Relaxed structures from a DFT study of an ordered monolayer of the carboxylic acid C19H38O2 (R-COOH → RCOO* + H*, R = octadecyl, H* on a surface anion) on bare monoclinic ZrO2(-111)

They can include metastable forms, forms that only their symmetry keeps from distorting, and reference structures, such as a clean host or a free molecule. Many lattices were held, and may come from another functional. Learned potentials proposed many of the starting structures, and made any amorphous part.

A slab (38 C, 76 H, 28 O and 12 Zr atoms), relaxed in rev-vdW-DF2 with the first 12 atoms held:
154
Lattice="6.3199 3.705 0 -5.6504 3.705 0 0 0 54" pbc="T T F"
O -3.968 3.232 1
O 5.032 4.147 1.446
O -1.214 4.237 1.537
Zr -2.443 2.347 1.899
O 2.582 4.364 1.926
O 1.8 2.027 2.142
Zr 3.832 2.599 2.155
Zr 0.589 0.353 2.428
Zr 0.657 3.833 2.431
O 0.226 5.848 2.948
O -0.562 2.257 3.149
O -3.377 3.098 3.498
O 3.773 2.974 4.14
O 1.046 3.918 4.525
O 0.242 0.308 4.751
Zr -0.112 5.783 5.081
O -1.401 4.166 5.216
Zr -0.271 2.314 5.319
Zr -3.358 3.569 5.505
O -2.217 1.729 5.616
Zr 2.817 3.851 5.779
O 1.798 1.882 6.053
O 1.668 5.689 6.311
O 4.506 2.901 6.672
O -0.228 2.776 7.385
O -2.997 3.699 7.718
O 2.456 3.742 7.914
Zr 1.477 1.776 8.185
O 0.188 0.187 8.297
Zr 2.002 5.764 8.486
Zr 4.552 3.376 8.71
O 0.039 5.165 8.774
Zr -1.254 3.559 9.031
O -2.298 1.652 9.156
O -2.44 5.455 9.512
O 0.496 2.565 9.868
H -2.655 5.43 10.576
O 1.79 6.316 10.577
H 0.478 2.353 10.819
O 5.297 3.314 10.799
O -1.41 3.551 11.284
C 0.75 6.607 11.275
O -2.86 5.153 11.933
C -2.07 4.185 12.182
H 1.171 4.284 12.633
H 2.662 5.213 12.676
C 0.872 6.422 12.765
C 1.653 5.153 13.118
H -4.931 3.611 13.164
H -0.143 6.419 13.196
H -1.524 1.671 13.449
H -0.052 2.639 13.523
C -1.88 3.801 13.639
C -1.067 2.544 13.949
H -2.889 3.728 14.085
H -1.425 4.681 14.131
H 2.073 2.788 14.499
H 3.55 3.74 14.561
C 1.743 4.922 14.622
C 2.532 3.667 14.989
H 0.725 4.854 15.053
H 2.207 5.803 15.106
H 5.673 3.873 15.422
H 0.838 1.124 15.456
C -0.976 2.31 15.463
C -0.186 1.065 15.875
H -1.999 2.24 15.882
H -0.523 3.2 15.94
H -2.72 5.008 16.428
C 2.622 3.444 16.497
H -1.227 5.951 16.456
C 3.404 2.192 16.887
H 1.6 3.384 16.921
H 3.087 4.329 16.972
C -0.101 0.877 17.394
H -3.95 3.379 17.394
H 0.878 6.144 17.366
H -1.125 0.828 17.813
H 0.364 1.772 17.85
C -4.973 3.334 17.817
H -1.842 3.552 18.334
H -0.347 4.49 18.358
C -2.144 5.694 18.397
H 2.487 1.94 18.829
C -1.366 4.44 18.792
H 3.98 2.877 18.856
H 1.739 4.704 19.288
H 3.235 5.638 19.315
C 1.44 6.849 19.334
C 2.214 5.594 19.744
H -4.405 4.034 19.788
H 0.419 6.806 19.761
H -0.957 2.1 20.248
H 0.535 3.039 20.272
C -1.263 4.242 20.303
C -0.484 2.991 20.704
H -2.282 4.193 20.735
H -0.79 5.133 20.759
H 2.621 3.252 21.205
H 4.113 4.192 21.228
C 2.313 5.396 21.258
H -3.534 2.581 21.716
C 3.095 4.143 21.661
H 1.294 5.346 21.689
H -0.075 0.656 22.169
H 1.416 1.598 22.193
C -0.384 2.798 22.216
C 0.397 1.549 22.623
H -1.404 2.749 22.646
H 0.087 3.69 22.67
H -2.14 5.504 23.123
H -0.65 6.447 23.143
C 3.199 3.943 23.175
C 3.983 2.691 23.577
H 2.181 3.892 23.608
H 3.672 4.834 23.631
C 0.494 1.36 24.136
H -3.358 3.86 24.115
H 1.468 6.627 24.088
C -4.379 3.813 24.543
H -0.526 1.314 24.565
H 0.968 2.251 24.589
H -1.244 4.061 25.045
C 4.088 2.498 25.091
H 0.244 5.008 25.075
H 3.069 2.447 25.523
H 4.557 3.392 25.543
C -0.777 4.955 25.501
H -2.483 2.424 26.034
H 2.347 5.186 26.014
C -4.285 3.623 26.056
C -3.502 2.375 26.465
H -5.305 3.571 26.482
H -3.817 4.516 26.511
H -0.375 2.619 26.977
H 1.116 3.558 27.004
C -0.685 4.761 27.017
C 0.095 3.512 27.431
H -1.706 4.711 27.44
H -0.217 5.654 27.474
H 3.231 3.73 27.949
H 4.731 4.675 27.973
C 2.92 5.889 27.979
H -2.927 3.075 28.429
C 3.702 4.635 28.366
H 1.902 5.842 28.408
C 0.19 3.321 28.947
H 0.488 1.156 28.95
H 1.997 2.092 28.967
C 0.964 2.065 29.351
H -0.829 3.279 29.372
H 0.668 4.21 29.397
H 3.765 4.509 29.459
H 1.019 1.959 30.445

A slab (38 C, 76 H, 28 O and 12 Zr atoms), relaxed in rev-vdW-DF2 with the first 12 atoms held:
154
Lattice="6.3199 3.705 0 -5.6504 3.705 0 0 0 54" pbc="T T F"
O -3.968 3.232 1
O 5.032 4.147 1.446
O -1.214 4.237 1.537
Zr -2.443 2.347 1.899
O 2.582 4.364 1.926
O 1.8 2.027 2.142
Zr 3.832 2.599 2.155
Zr 0.589 0.353 2.428
Zr 0.657 3.833 2.431
O 0.226 5.848 2.948
O -0.562 2.257 3.149
O -3.377 3.098 3.498
O 3.76 2.948 4.139
O 1.043 3.896 4.529
O 0.256 0.319 4.748
Zr -0.11 5.777 5.069
Zr -0.266 2.303 5.337
O -1.393 4.166 5.274
Zr -3.362 3.559 5.511
O -2.228 1.728 5.568
Zr 2.815 3.859 5.773
O 1.815 1.868 6.125
O 1.649 5.691 6.295
O 4.55 2.966 6.64
O -0.278 2.676 7.41
O -3.022 3.545 7.739
O 2.502 3.807 7.897
Zr 1.479 1.763 8.255
O 0.217 0.169 8.462
Zr 1.961 5.754 8.518
O 0.024 5.152 8.619
Zr 4.533 3.251 8.682
Zr -1.268 3.636 8.996
O -2.383 5.462 9.307
O -2.331 1.562 9.417
O 0.519 2.703 9.882
H -2.278 1.67 10.398
O 1.703 6.021 10.648
O 5.293 3.217 10.803
H 0.604 2.823 10.854
O -1.836 3.456 11.023
C 0.743 6.553 11.327
C -1.413 4.058 12.116
H 3.571 2.333 12.169
H -3.381 4.868 12.303
O -0.293 3.822 12.601
C -2.369 5.094 12.673
C 0.94 6.713 12.814
H -0.088 1.437 12.972
H -4.297 3.045 13.016
H 4.785 4.151 13.097
H 0.582 5.762 13.257
C -0.476 0.498 13.406
H 2.893 3.711 14.1
H 1.443 2.724 14.182
C -2.361 5.292 14.186
H -1.321 5.393 14.543
C 2.467 2.812 14.588
H -2.764 4.389 14.682
C -0.406 0.583 14.932
H -0.735 2.715 15.014
H -2.212 1.756 15.077
H 0.649 0.636 15.262
H 5.504 3.362 15.38
C -1.171 1.8 15.457
H 2.07 5.179 16.004
C 2.398 3.04 16.096
H 0.587 4.225 16.052
H 3.423 3.112 16.509
C 1.607 4.292 16.479
H 1.943 2.155 16.582
C -1.206 1.934 16.98
H -3.005 3.134 17.024
H -1.514 4.075 16.993
H -0.171 1.977 17.373
C -1.978 3.174 17.438
H 4.661 4.734 17.427
H 1.209 6.655 17.923
C 1.515 4.512 17.988
H -0.284 5.715 17.951
H 2.537 4.568 18.413
C 0.735 5.766 18.382
H 1.047 3.626 18.459
H -3.853 4.558 18.939
H -2.357 5.492 18.924
C -2.059 3.348 18.955
H -2.531 2.454 19.406
H -1.036 3.39 19.378
C -2.835 4.599 19.372
H -0.332 0.701 19.851
H 4.491 3.474 19.865
C 0.634 5.966 19.895
C 5.509 3.515 20.301
H 1.654 6.01 20.326
H 0.158 5.077 20.351
H 0.917 2.299 20.847
H 2.415 3.23 20.836
C -2.942 4.789 20.886
C 1.933 2.341 21.287
H -3.424 3.901 21.336
H -1.925 4.83 21.324
H -1.21 2.143 21.781
C 5.403 3.703 21.815
H 3.611 4.919 21.788
C -1.691 1.251 22.225
H -5.549 3.744 22.25
H -0.726 6.517 22.263
C 1.82 2.537 22.799
H 0.031 3.755 22.755
H 1.531 4.683 22.75
H 1.335 1.649 23.249
H 2.835 2.576 23.24
C 1.045 3.795 23.197
C -1.799 1.435 23.74
H -3.584 2.661 23.715
H -2.08 3.581 23.708
H -0.781 1.469 24.176
C -2.566 2.692 24.152
H 4.036 4.25 24.185
C 0.93 3.984 24.711
H -0.857 5.207 24.681
H 0.645 6.131 24.667
C 0.161 5.243 25.116
H 0.442 3.097 25.155
H 1.945 4.018 25.152
H -4.455 4.104 25.63
H -2.95 5.021 25.624
C -2.674 2.876 25.667
H -1.657 2.908 26.104
C -3.44 4.136 26.072
H 3.158 5.693 26.112
H 3.929 2.964 26.602
H 5.437 3.877 26.593
C 0.057 5.434 26.631
C 4.946 2.991 27.039
H -0.431 4.549 27.081
H 1.075 5.466 27.065
H 0.323 1.868 27.508
H 1.832 2.775 27.501
C -3.557 4.337 27.584
C 1.331 1.904 27.962
H -4.055 3.459 28.037
H -2.545 4.368 28.03
H -1.741 1.641 28.568
C 4.842 3.177 28.554
H 3.055 4.433 28.567
C 4.085 4.442 28.96
H -1.302 5.995 28.993
H 0.208 6.901 28.986
C 1.207 2.122 29.47
H 0.657 3.049 29.699
H 2.199 2.197 29.944
H 0.672 1.288 29.952
H 4.022 4.544 30.055

A slab (38 C, 76 H, 28 O and 12 Zr atoms), relaxed in rev-vdW-DF2 with the first 12 atoms held:
154
Lattice="6.3199 3.705 0 -5.6504 3.705 0 0 0 54" pbc="T T F"
O -3.968 3.232 1
O 5.032 4.147 1.446
O -1.214 4.237 1.537
Zr -2.443 2.347 1.899
O 2.582 4.364 1.926
O 1.8 2.027 2.142
Zr 3.832 2.599 2.155
Zr 0.589 0.353 2.428
Zr 0.657 3.833 2.431
O 0.226 5.848 2.948
O -0.562 2.257 3.149
O -3.377 3.098 3.498
O 3.762 2.954 4.136
O 1.044 3.899 4.528
O 0.256 0.32 4.751
Zr -0.106 5.778 5.065
Zr -0.268 2.309 5.35
O -1.394 4.166 5.261
Zr -3.358 3.56 5.509
O -2.224 1.727 5.578
Zr 2.816 3.857 5.767
O 1.815 1.871 6.117
O 1.653 5.689 6.291
O 4.542 2.951 6.633
O -0.27 2.711 7.421
O -3.004 3.542 7.746
O 2.514 3.814 7.902
Zr 1.482 1.755 8.238
O 0.206 0.173 8.405
Zr 1.967 5.763 8.497
O 0.033 5.16 8.642
Zr 4.529 3.256 8.67
Zr -1.259 3.652 9.057
O -2.373 5.447 9.289
O -2.321 1.595 9.445
O 0.533 2.676 9.878
H -2.281 1.621 10.429
O 1.663 6.048 10.604
H 0.787 2.415 10.788
O 5.242 3.233 10.785
O -1.664 3.517 11.193
C 0.646 6.44 11.29
O -3.404 4.785 11.933
C -2.428 4.043 12.131
H 0.999 4.118 12.679
H 2.5 5.035 12.695
C 0.727 6.26 12.776
C 1.493 4.991 13.143
H -5.079 3.451 13.172
H -0.298 6.263 13.181
H -1.75 1.546 13.414
H -0.25 2.47 13.388
C -2.046 3.695 13.576
C -1.244 2.419 13.866
H -1.49 4.572 13.962
H -2.988 3.687 14.152
H 1.912 2.645 14.517
H 3.401 3.582 14.53
C 1.612 4.782 14.643
C 2.395 3.52 14.989
H 0.604 4.729 15.099
H 2.1 5.662 15.104
H 0.702 0.982 15.353
C -1.091 2.203 15.383
H 5.521 3.759 15.364
C -0.313 0.948 15.795
H -2.098 2.163 15.843
H -0.602 3.091 15.827
H -2.823 4.871 16.407
H -1.327 5.806 16.407
C 2.531 3.306 16.491
C 3.314 2.051 16.859
H 1.522 3.256 16.946
H 3.017 4.19 16.946
C -0.197 0.772 17.316
H -4.057 3.255 17.306
H 0.763 6.034 17.3
C 1.244 6.927 17.741
H 0.286 1.665 17.755
H 5.106 4.443 17.755
H -1.914 3.413 18.291
H -0.417 4.347 18.302
C -2.209 5.554 18.365
C -1.43 4.299 18.746
H 2.429 1.804 18.813
H 3.926 2.736 18.815
H 1.652 4.594 19.215
H 3.148 5.527 19.228
C 1.354 6.74 19.258
H -4.486 3.926 19.707
C 2.132 5.484 19.665
H 0.338 6.698 19.696
H -1.015 1.961 20.187
H 0.48 2.897 20.214
C -1.316 4.102 20.254
C -0.539 2.849 20.647
H -2.331 4.057 20.694
H -0.836 4.991 20.706
H 2.55 3.139 21.117
H 4.043 4.076 21.147
C 2.245 5.284 21.18
H -3.596 2.467 21.634
C 3.024 4.026 21.578
H 1.229 5.237 21.619
H -0.137 0.51 22.094
H 1.357 1.448 22.131
C -0.441 2.651 22.157
C 0.335 1.398 22.556
H -1.461 2.603 22.586
H 0.033 3.54 22.615
H -2.214 5.378 23.031
C 3.126 3.818 23.091
H -0.723 6.319 23.07
C 3.905 2.562 23.493
H 2.107 3.767 23.522
H 3.599 4.705 23.553
H -3.43 3.699 24.049
H 1.396 6.467 24.012
C 0.424 1.199 24.068
H -0.599 1.15 24.49
H 0.894 2.088 24.529
C -4.453 3.651 24.472
C 3.995 2.36 25.008
H -1.347 3.921 24.963
H 0.145 4.861 25.002
H 2.972 2.31 25.43
C -0.879 4.812 25.422
H 4.463 3.251 25.469
H 2.254 5.018 25.938
H -2.571 2.248 25.97
C -4.366 3.456 25.985
H -3.895 4.347 26.443
C 2.727 5.908 26.395
H 0.931 7.115 26.406
H -0.496 2.47 26.896
H 0.999 3.402 26.929
C -0.794 4.615 26.938
C -0.023 3.36 27.353
H -1.817 4.57 27.358
H -0.323 5.504 27.399
H 3.11 3.553 27.889
H 4.617 4.486 27.908
C 2.816 5.714 27.908
C 3.588 4.455 28.301
H 1.796 5.673 28.33
H -3.028 2.897 28.362
H 0.351 0.997 28.868
H 1.865 1.924 28.893
C 0.066 3.164 28.868
C 0.831 1.903 29.272
H -0.955 3.128 29.29
H 0.548 4.05 29.322
H 3.651 4.334 29.395
H 0.88 1.794 30.367

A slab (19 C, 38 H, 26 O and 12 Zr atoms), relaxed in rev-vdW-DF2 with the first 12 atoms held:
95
Lattice="6.3199 3.705 0 -5.6504 3.705 0 0 0 54" pbc="T T F"
O -3.968 3.232 1
O 5.032 4.147 1.446
O -1.214 4.237 1.537
Zr -2.443 2.347 1.899
O 2.582 4.364 1.927
O 1.8 2.027 2.142
Zr 3.832 2.599 2.155
Zr 0.589 0.353 2.428
Zr 0.657 3.833 2.431
O 0.226 5.848 2.948
O -0.562 2.257 3.149
O -3.377 3.098 3.498
O 3.768 2.966 4.14
O 1.048 3.918 4.525
O 0.243 0.312 4.754
Zr -0.098 5.777 5.055
O -1.398 4.167 5.222
Zr -0.275 2.314 5.346
Zr -3.362 3.574 5.515
O -2.221 1.723 5.62
Zr 2.79 3.86 5.774
O 1.799 1.874 6.089
O 1.652 5.7 6.325
O 4.53 2.912 6.642
O -0.213 2.817 7.393
O -2.998 3.649 7.709
O 2.441 3.76 7.88
Zr 1.514 1.777 8.259
O 0.233 0.175 8.48
Zr 2.072 5.762 8.534
Zr 4.551 3.303 8.602
Zr -1.257 3.624 9.013
O 0.125 5.202 8.953
O -2.215 1.556 9.109
O -2.347 5.491 9.355
O 0.474 2.633 9.912
O -3.997 2.752 10.614
H 0.375 2.233 10.794
O -1.886 3.295 11.161
C -2.947 2.615 11.344
H 2.378 3.752 11.273
H 1.459 1.501 12.235
C 2.303 4.198 12.282
H 1.297 4.652 12.33
C 3.369 5.279 12.441
H 4.381 4.836 12.453
C 1.347 2.02 13.208
H 0.351 2.508 13.206
H 3.427 2.607 13.227
H 0.91 6.899 13.24
C 2.435 3.089 13.326
H -3.054 2.097 13.411
C -5.388 3.657 14.248
H -0.172 4.805 14.245
C 1.402 0.97 14.318
H 2.404 3.53 14.342
H -3.274 4.153 14.269
H -0.703 0.482 14.358
H -1.2 2.689 15.237
H 1.984 5.727 15.206
H 1.38 1.474 15.304
C -0.128 5.26 15.255
C 1.023 6.266 15.311
H -1.088 5.794 15.387
C -1.161 3.141 16.249
H 0.947 3.624 16.18
C -0.017 4.153 16.304
H 4.06 4.275 16.26
H 1.052 6.733 16.315
H -2.125 3.669 16.383
H -0.088 1.493 17.155
C -1.044 2.033 17.296
H 3.043 2.156 17.295
H 0.018 4.609 17.314
C 4.118 4.739 17.266
H 3.163 5.279 17.404
H 5.198 3.106 18.187
H -0.984 2.491 18.303
C 3.09 2.631 18.295
C 4.238 3.64 18.322
H -3.648 3.785 18.329
H 2.128 3.164 18.423
H -1.475 4.72 19.242
H 4.29 4.104 19.327
C -3.582 4.237 19.339
H 1.653 5.357 19.337
C -2.439 5.251 19.365
H 1.106 1.057 19.498
H -2.472 2.604 20.215
C 1.74 5.816 20.336
H 3.254 2.023 20.364
C -3.435 3.123 20.377
H 0.775 6.3 20.561
H 1.886 5.004 21.065
H -3.372 3.573 21.385

A slab (19 C, 38 H, 26 O and 12 Zr atoms), relaxed in rev-vdW-DF2 with the first 12 atoms held:
95
Lattice="6.3199 3.705 0 -5.6504 3.705 0 0 0 54" pbc="T T F"
O -3.968 3.232 1
O 5.032 4.147 1.446
O -1.214 4.237 1.537
Zr -2.443 2.347 1.899
O 2.582 4.364 1.927
O 1.8 2.027 2.142
Zr 3.832 2.599 2.155
Zr 0.589 0.353 2.428
Zr 0.657 3.833 2.431
O 0.226 5.848 2.948
O -0.562 2.257 3.149
O -3.377 3.098 3.498
O 3.772 2.974 4.138
O 1.048 3.921 4.524
O 0.243 0.315 4.755
Zr -0.1 5.779 5.056
O -1.4 4.168 5.202
Zr -0.274 2.318 5.345
Zr -3.361 3.582 5.514
O -2.214 1.725 5.634
Zr 2.791 3.862 5.77
O 1.799 1.884 6.084
O 1.657 5.7 6.322
O 4.51 2.888 6.645
O -0.196 2.86 7.391
O -2.982 3.659 7.692
O 2.447 3.776 7.885
O 0.21 0.2 8.343
Zr 1.518 1.787 8.25
Zr 2.075 5.787 8.516
Zr 4.549 3.325 8.601
Zr -1.251 3.626 9.01
O 0.153 5.232 9.014
O -2.229 1.576 9.154
O -2.337 5.494 9.33
O 0.461 2.597 9.944
O -4.032 3.119 10.465
H 0.247 2.033 10.709
O -1.921 3.486 11.16
C -3.172 3.416 11.371
H 0.669 6.658 12.223
H 1.717 1.188 12.631
C -3.729 3.806 12.722
H -0.092 4.224 12.986
H 2.277 4.801 13.01
C 1.319 6.752 13.111
H -2.937 3.708 13.482
C 1.61 5.367 13.691
C 0.338 4.556 13.95
H 0.757 7.337 13.855
H -0.968 2.066 14.045
H -0.425 5.215 14.409
H 1.395 2.735 14.481
H 2.172 5.49 14.638
C 0.561 3.354 14.869
C -0.683 2.481 15.033
H 4.369 3.743 15.071
H -1.535 3.116 15.348
H 0.391 0.754 15.786
H 0.894 3.713 15.863
C -0.515 1.34 16.037
C 4.593 4.113 16.092
H -2.309 5.328 16.052
H 3.701 4.691 16.4
H 0.015 6.046 16.721
H -0.325 1.76 17.045
C 4.773 2.921 17.03
H -3.335 3.188 17.052
C -2.096 5.701 17.073
H 2.662 2.579 17.37
H -1.029 3.937 17.733
C -1.927 4.516 18.024
H 4.991 3.286 18.053
C -3.141 3.586 18.068
H 1.962 4.768 18.081
H -4.041 4.171 18.336
H -2.069 1.848 18.787
C -2.978 2.424 19.048
H -1.72 4.895 19.044
H 0.932 2.682 19.117
C 2.14 5.184 19.093
H 1.229 5.758 19.348
H 3.228 3.468 19.842
H -0.078 0.54 20.126
H -2.796 2.828 20.064
C 1.118 3.082 20.134
C 2.311 4.037 20.091
H 0.205 3.646 20.407
H 2.221 1.36 20.833
C 0.112 0.959 21.129
C 1.304 1.916 21.106
H 2.479 4.458 21.102
H -0.808 1.478 21.447
H -5.372 3.82 21.818
H 1.481 2.315 22.122

A slab (19 C, 38 H, 26 O and 12 Zr atoms), relaxed in rev-vdW-DF2 with the first 12 atoms held:
95
Lattice="6.3199 3.705 0 -5.6504 3.705 0 0 0 54" pbc="T T F"
O -3.968 3.232 1
O 5.032 4.147 1.446
O -1.214 4.237 1.537
Zr -2.443 2.347 1.899
O 2.582 4.364 1.927
O 1.8 2.027 2.142
Zr 3.832 2.599 2.155
Zr 0.589 0.353 2.428
Zr 0.657 3.833 2.431
O 0.226 5.848 2.948
O -0.562 2.257 3.149
O -3.377 3.098 3.498
O 3.772 2.972 4.138
O 1.047 3.92 4.525
O 0.243 0.316 4.754
Zr -0.101 5.78 5.057
O -1.399 4.167 5.206
Zr -0.276 2.318 5.348
Zr -3.362 3.582 5.514
O -2.215 1.724 5.631
Zr 2.792 3.862 5.769
O 1.797 1.885 6.084
O 1.657 5.702 6.317
O 4.508 2.884 6.647
O -0.208 2.844 7.404
O -2.977 3.664 7.693
O 2.444 3.78 7.879
Zr 1.517 1.787 8.245
O 0.21 0.198 8.32
Zr 2.072 5.789 8.506
Zr 4.552 3.336 8.604
Zr -1.256 3.629 9.023
O 0.145 5.241 9.035
O -2.238 1.582 9.142
O -2.349 5.506 9.339
O 0.452 2.58 9.929
O -4.041 3.079 10.467
H 0.802 2.806 10.806
O -1.944 3.515 11.162
C -3.193 3.409 11.369
H 0.65 6.633 12.198
H 1.667 1.168 12.627
C -3.763 3.79 12.718
H -0.13 4.211 12.969
H 2.257 4.782 13.017
C 1.287 6.729 13.094
H -2.975 3.699 13.484
C 1.576 5.348 13.685
H 0.712 7.313 13.829
C 0.304 4.536 13.934
H -0.996 2.039 14.004
H -0.46 5.194 14.393
H 1.359 2.713 14.465
H 2.127 5.476 14.638
C 0.521 3.328 14.847
C -0.723 2.453 14.996
H 4.334 3.712 15.024
H -1.579 3.085 15.304
H 0.348 0.729 15.757
H 0.845 3.683 15.846
C -0.561 1.312 16.001
C 4.549 4.082 16.046
H -2.344 5.294 15.996
H 3.653 4.657 16.348
H -0.028 6.019 16.685
H -0.38 1.732 17.009
C 4.725 2.89 16.986
H -3.37 3.149 16.986
C -2.14 5.667 17.019
H 2.613 2.542 17.309
H -1.073 3.907 17.687
H 4.934 3.257 18.011
C -3.187 3.55 18.003
C -1.975 4.483 17.971
H 1.92 4.732 18.01
H -4.092 4.133 18.261
H -2.119 1.817 18.737
C -3.031 2.391 18.988
H 0.885 2.645 19.036
H -1.779 4.862 18.993
C 2.089 5.149 19.023
H 1.174 5.72 19.27
H 3.172 3.435 19.781
H -0.129 0.503 20.031
H -2.86 2.798 20.004
C 2.253 4.003 20.022
C 1.06 3.046 20.055
H 0.144 3.609 20.319
H 2.159 1.328 20.767
C 0.047 0.922 21.037
C 1.238 1.88 21.029
H 2.412 4.423 21.034
H -0.877 1.438 21.344
H -5.444 3.782 21.726
H 1.401 2.279 22.047
